Relaxed crystal structures

W4CuSi7 (P4mm), relaxed in r2SCAN:
{"group": "P4mm", "cell": {"a": 4.502, "c": 7.97}, "sites": [["W", "1a", 0, 0, -0.0083], ["W", "1b", 0.5, 0.5, 0], ["W", "2c", 0.5, 0, 0.5066], ["Cu", "1a", 0, 0, 0.3226], ["Si", "1a", 0, 0, 0.6596], ["Si", "1b", 0.5, 0.5, 0.3391], ["Si", "1b", 0.5, 0.5, 0.6675], ["Si", "2c", 0.5, 0, 0.1724], ["Si", "2c", 0.5, 0, 0.8341]]}

W18Si36H (Pmm2), no spin, relaxed in r2SCAN:
{"group": "Pmm2", "cell": {"a": 9.654, "b": 9.66, "c": 7.802}, "sites": [["H", "1a", 0, 0, 0.1154], ["W", "2e", 0.1675, 0, -0.0008], ["W", "1c", 0.5, 0, 0], ["W", "4i", 0.1669, 0.3334, -0.0001], ["W", "2h", 0.5, 0.3334, -0.0002], ["Si", "2e", 0.1693, 0, 0.3368], ["Si", "1c", 0.5, 0, 0.3351], ["Si", "4i", 0.1692, 0.3347, 0.3364], ["Si", "2h", 0.5, 0.3333, 0.335], ["Si", "2e", 0.1668, 0, 0.6644], ["Si", "1c", 0.5, 0, 0.665], ["Si", "4i", 0.1669, 0.3335, 0.6649], ["Si", "2h", 0.5, 0.3332, 0.6651], ["W", "2g", 0, 0.167, 0.4989], ["W", "1b", 0, 0.5, 0.5001], ["W", "4i", 0.3335, 0.1668, 0.5], ["W", "2f", 0.3337, 0.5, 0.5002], ["Si", "2g", 0, 0.1815, 0.1696], ["Si", "1b", 0, 0.5, 0.1653], ["Si", "4i", 0.334, 0.1669, 0.165], ["Si", "2f", 0.334, 0.5, 0.1646], ["Si", "2g", 0, 0.1681, 0.8328], ["Si", "1b", 0, 0.5, 0.8345], ["Si", "4i", 0.3339, 0.167, 0.8346], ["Si", "2f", 0.3342, 0.5, 0.8346]]}

W7Tc5Zn2Si22 (Cmmm), relaxed in r2SCAN:
{"group": "Cmmm", "cell": {"a": 15.59, "b": 6.37, "c": 9.58}, "sites": [["Tc", "2a", 0, 0, 0], ["Tc", "8m", 0.25, 0.25, 0.1734], ["W", "2b", 0.5, 0, 0], ["W", "4k", 0, 0, 0.3314], ["W", "4l", 0, 0.5, 0.3312], ["W", "4f", 0.25, 0.25, 0.5], ["Zn", "4g", 0.1667, 0, 0], ["Si", "4g", 0.3285, 0, 0], ["Si", "8o", 0.1679, 0, 0.3306], ["Si", "8o", 0.3329, 0, 0.3334], ["Si", "16r", 0.0836, 0.2471, 0.1635], ["Si", "8q", 0.0825, 0.2494, 0.5]]}

W7Tc5Zn2Si22 (Cmmm), relaxed in PBEsol:
{"group": "Cmmm", "cell": {"a": 15.612, "b": 6.347, "c": 9.554}, "sites": [["Tc", "2a", 0, 0, 0], ["Tc", "8m", 0.25, 0.25, 0.1735], ["W", "2b", 0.5, 0, 0], ["W", "4k", 0, 0, 0.3313], ["W", "4l", 0, 0.5, 0.331], ["W", "4f", 0.25, 0.25, 0.5], ["Zn", "4g", 0.1668, 0, 0], ["Si", "4g", 0.3282, 0, 0], ["Si", "8o", 0.1677, 0, 0.3307], ["Si", "8o", 0.3331, 0, 0.333], ["Si", "16r", 0.0839, 0.2469, 0.1631], ["Si", "8q", 0.0827, 0.2495, 0.5]]}

W2Tc6ZnSi15 (I4mm), relaxed in r2SCAN:
{"group": "I4mm", "cell": {"a": 6.35, "c": 15.534}, "sites": [["Tc", "2a", 0, 0, -0.0052], ["Tc", "2a", 0, 0, 0.5], ["W", "4b", 0, 0.5, -0.0012], ["Tc", "8c", 0.2624, 0.2624, 0.251], ["Zn", "2a", 0, 0, 0.1667], ["Si", "2a", 0, 0, 0.3253], ["Si", "2a", 0, 0, 0.6647], ["Si", "2a", 0, 0, 0.8329], ["Si", "4b", 0, 0.5, 0.167], ["Si", "4b", 0, 0.5, 0.3319], ["Si", "8c", 0.2476, 0.2476, 0.0833], ["Si", "8c", 0.2496, 0.2496, 0.4153]]}

W7Tc5Zn2Si22H (Cm), no spin, relaxed in r2SCAN:
{"group": "Cm", "cell": {"a": 15.606, "b": 6.388, "c": 9.617, "beta": 89.98}, "sites": [["H", "2a", 0.0562, 0, 0.1585], ["Tc", "2a", -0.0007, 0, -0.002], ["Tc", "4b", 0.2495, 0.2508, 0.1757], ["Tc", "4b", 0.2501, 0.2499, 0.8245], ["W", "2a", 0.5001, 0, 0], ["W", "2a", -0.0002, 0, 0.3319], ["W", "2a", 0.0001, 0, 0.6683], ["W", "2a", 0.5, 0, 0.3317], ["W", "2a", 0.4999, 0, 0.669], ["W", "4b", 0.2502, 0.2497, 0.5007], ["Zn", "2a", 0.1677, 0, -0.0009], ["Zn", "2a", 0.8328, 0, 0.0001], ["Si", "2a", 0.3283, 0, -0.0005], ["Si", "2a", 0.6731, 0, -0.0052], ["Si", "2a", 0.1685, 0, 0.3334], ["Si", "2a", 0.8324, 0, 0.3312], ["Si", "2a", 0.1679, 0, 0.6696], ["Si", "2a", 0.8323, 0, 0.6694], ["Si", "2a", 0.3327, 0, 0.3342], ["Si", "2a", 0.6686, 0, 0.3391], ["Si", "2a", 0.3332, 0, 0.6666], ["Si", "2a", 0.6671, 0, 0.6666], ["Si", "4b", 0.0871, 0.2693, 0.1654], ["Si", "4b", 0.9149, 0.2494, 0.1634], ["Si", "4b", 0.0838, 0.2471, 0.8359], ["Si", "4b", 0.9159, 0.2472, 0.8357], ["Si", "4b", 0.0825, 0.249, 0.5012], ["Si", "4b", 0.9173, 0.2491, 0.5011]]}

W7Tc5Zn2Si22 (P4/mmm), relaxed in r2SCAN:
{"group": "P4/mmm", "cell": {"a": 4.507, "c": 23.427}, "sites": [["Tc", "1a", 0, 0, 0], ["W", "1c", 0.5, 0.5, 0], ["Tc", "4i", 0, 0.5, 0.1699], ["W", "2g", 0, 0, 0.3324], ["W", "2h", 0.5, 0.5, 0.3331], ["W", "2e", 0, 0.5, 0.5], ["Zn", "2g", 0, 0, 0.1104], ["Si", "2h", 0.5, 0.5, 0.1124], ["Si", "2g", 0, 0, 0.2197], ["Si", "2h", 0.5, 0.5, 0.2219], ["Si", "2g", 0, 0, 0.4448], ["Si", "2h", 0.5, 0.5, 0.4448], ["Si", "4i", 0, 0.5, 0.0558], ["Si", "4i", 0, 0.5, 0.278], ["Si", "4i", 0, 0.5, 0.3884]]}

W9Tc11Zn3Si37 (P4mm), relaxed in r2SCAN:
{"group": "P4mm", "cell": {"a": 4.5, "c": 38.941}, "sites": [["Tc", "1a", 0, 0, -0.0011], ["Tc", "1b", 0.5, 0.5, 0], ["Tc", "2c", 0.5, 0, 0.1016], ["W", "1a", 0, 0, 0.1996], ["Tc", "1b", 0.5, 0.5, 0.1985], ["Tc", "2c", 0.5, 0, 0.3017], ["W", "1a", 0, 0, 0.4001], ["W", "1b", 0.5, 0.5, 0.3997], ["W", "2c", 0.5, 0, 0.5009], ["Tc", "1a", 0, 0, 0.599], ["Tc", "1b", 0.5, 0.5, 0.6001], ["Tc", "2c", 0.5, 0, 0.7015], ["W", "1a", 0, 0, 0.7996], ["W", "1b", 0.5, 0.5, 0.8001], ["W", "2c", 0.5, 0, 0.9008], ["Zn", "1a", 0, 0, 0.0661], ["Si", "1b", 0.5, 0.5, 0.0676], ["Si", "1a", 0, 0, 0.1321], ["Si", "1b", 0.5, 0.5, 0.133], ["Si", "1a", 0, 0, 0.2674], ["Zn", "1b", 0.5, 0.5, 0.2659], ["Si", "1a", 0, 0, 0.3332], ["Si", "1b", 0.5, 0.5, 0.3318], ["Si", "1a", 0, 0, 0.4671], ["Si", "1b", 0.5, 0.5, 0.4671], ["Si", "1a", 0, 0, 0.5334], ["Si", "1b", 0.5, 0.5, 0.5337], ["Zn", "1a", 0, 0, 0.6661], ["Si", "1b", 0.5, 0.5, 0.6677], ["Si", "1a", 0, 0, 0.7318], ["Si", "1b", 0.5, 0.5, 0.7334], ["Si", "1a", 0, 0, 0.867], ["Si", "1b", 0.5, 0.5, 0.8671], ["Si", "1a", 0, 0, 0.9334], ["Si", "1b", 0.5, 0.5, 0.9336], ["Si", "2c", 0.5, 0, 0.034], ["Si", "2c", 0.5, 0, 0.1668], ["Si", "2c", 0.5, 0, 0.2337], ["Si", "2c", 0.5, 0, 0.3668], ["Si", "2c", 0.5, 0, 0.4333], ["Si", "2c", 0.5, 0, 0.5673], ["Si", "2c", 0.5, 0, 0.6339], ["Si", "2c", 0.5, 0, 0.7668], ["Si", "2c", 0.5, 0, 0.8332], ["Si", "2c", 0.5, 0, 0.9672]]}

Mo9Tc11Zn3Si37 (P4mm), no spin, relaxed in r2SCAN:
{"group": "P4mm", "cell": {"a": 4.49, "c": 38.987}, "sites": [["Tc", "1a", 0, 0, -0.0011], ["Tc", "1b", 0.5, 0.5, 0], ["Tc", "2c", 0.5, 0, 0.1015], ["Mo", "1a", 0, 0, 0.1994], ["Tc", "1b", 0.5, 0.5, 0.1983], ["Tc", "2c", 0.5, 0, 0.3015], ["Mo", "1a", 0, 0, 0.4], ["Mo", "1b", 0.5, 0.5, 0.3996], ["Mo", "2c", 0.5, 0, 0.5008], ["Tc", "1a", 0, 0, 0.599], ["Tc", "1b", 0.5, 0.5, 0.6001], ["Tc", "2c", 0.5, 0, 0.7013], ["Mo", "1a", 0, 0, 0.7994], ["Mo", "1b", 0.5, 0.5, 0.7999], ["Mo", "2c", 0.5, 0, 0.9007], ["Zn", "1a", 0, 0, 0.066], ["Si", "1b", 0.5, 0.5, 0.0675], ["Si", "1a", 0, 0, 0.132], ["Si", "1b", 0.5, 0.5, 0.1329], ["Si", "1a", 0, 0, 0.2673], ["Zn", "1b", 0.5, 0.5, 0.2658], ["Si", "1a", 0, 0, 0.3332], ["Si", "1b", 0.5, 0.5, 0.3317], ["Si", "1a", 0, 0, 0.467], ["Si", "1b", 0.5, 0.5, 0.467], ["Si", "1a", 0, 0, 0.5331], ["Si", "1b", 0.5, 0.5, 0.5333], ["Zn", "1a", 0, 0, 0.6659], ["Si", "1b", 0.5, 0.5, 0.6677], ["Si", "1a", 0, 0, 0.7317], ["Si", "1b", 0.5, 0.5, 0.7333], ["Si", "1a", 0, 0, 0.8669], ["Si", "1b", 0.5, 0.5, 0.867], ["Si", "1a", 0, 0, 0.9331], ["Si", "1b", 0.5, 0.5, 0.9333], ["Si", "2c", 0.5, 0, 0.0338], ["Si", "2c", 0.5, 0, 0.1667], ["Si", "2c", 0.5, 0, 0.2335], ["Si", "2c", 0.5, 0, 0.3669], ["Si", "2c", 0.5, 0, 0.4331], ["Si", "2c", 0.5, 0, 0.567], ["Si", "2c", 0.5, 0, 0.6337], ["Si", "2c", 0.5, 0, 0.7668], ["Si", "2c", 0.5, 0, 0.8331], ["Si", "2c", 0.5, 0, 0.967]]}

W7Mn5Zn2Si22 (P4/mmm), relaxed in r2SCAN:
{"group": "P4/mmm", "cell": {"a": 4.463, "c": 23.056}, "sites": [["Mn", "1a", 0, 0, 0], ["W", "1c", 0.5, 0.5, 0], ["Mn", "4i", 0, 0.5, 0.167], ["W", "2g", 0, 0, 0.3293], ["W", "2h", 0.5, 0.5, 0.3298], ["W", "2e", 0, 0.5, 0.5], ["Zn", "2g", 0, 0, 0.1093], ["Si", "2h", 0.5, 0.5, 0.1127], ["Si", "2g", 0, 0, 0.2149], ["Si", "2h", 0.5, 0.5, 0.2165], ["Si", "2g", 0, 0, 0.4434], ["Si", "2h", 0.5, 0.5, 0.4434], ["Si", "4i", 0, 0.5, 0.0558], ["Si", "4i", 0, 0.5, 0.272], ["Si", "4i", 0, 0.5, 0.3858]]}

W9Tc11Zn3Si37 (P4), relaxed in r2SCAN:
{"group": "P4", "cell": {"a": 10.062, "c": 7.787}, "sites": [["Tc", "1a", 0, 0, 0], ["W", "1b", 0.5, 0.5, 0.012], ["W", "4d", 0.2942, 0.8988, 0.0152], ["Tc", "4d", 0.3962, 0.2043, 0.0168], ["Tc", "4d", 0.2079, 0.1013, 0.5158], ["Tc", "2c", 0.5, 0, 0.5015], ["W", "4d", 0.6012, 0.299, 0.5124], ["Zn", "1a", 0, 0, 0.3452], ["Si", "1a", 0, 0, 0.667], ["Si", "1b", 0.5, 0.5, 0.3449], ["Si", "1b", 0.5, 0.5, 0.6801], ["Si", "4d", 0.2975, 0.9016, 0.3461], ["Si", "4d", 0.3013, 0.9011, 0.6799], ["Si", "4d", 0.4009, 0.1994, 0.3462], ["Si", "4d", 0.4007, 0.1982, 0.6776], ["Si", "4d", 0.1975, 0.0989, 0.1795], ["Si", "4d", 0.2018, 0.0983, 0.8455], ["Si", "2c", 0.5, 0, 0.1681], ["Zn", "2c", 0.5, 0, 0.842], ["Si", "4d", 0.6007, 0.299, 0.1778], ["Si", "4d", 0.5988, 0.2967, 0.8479]]}
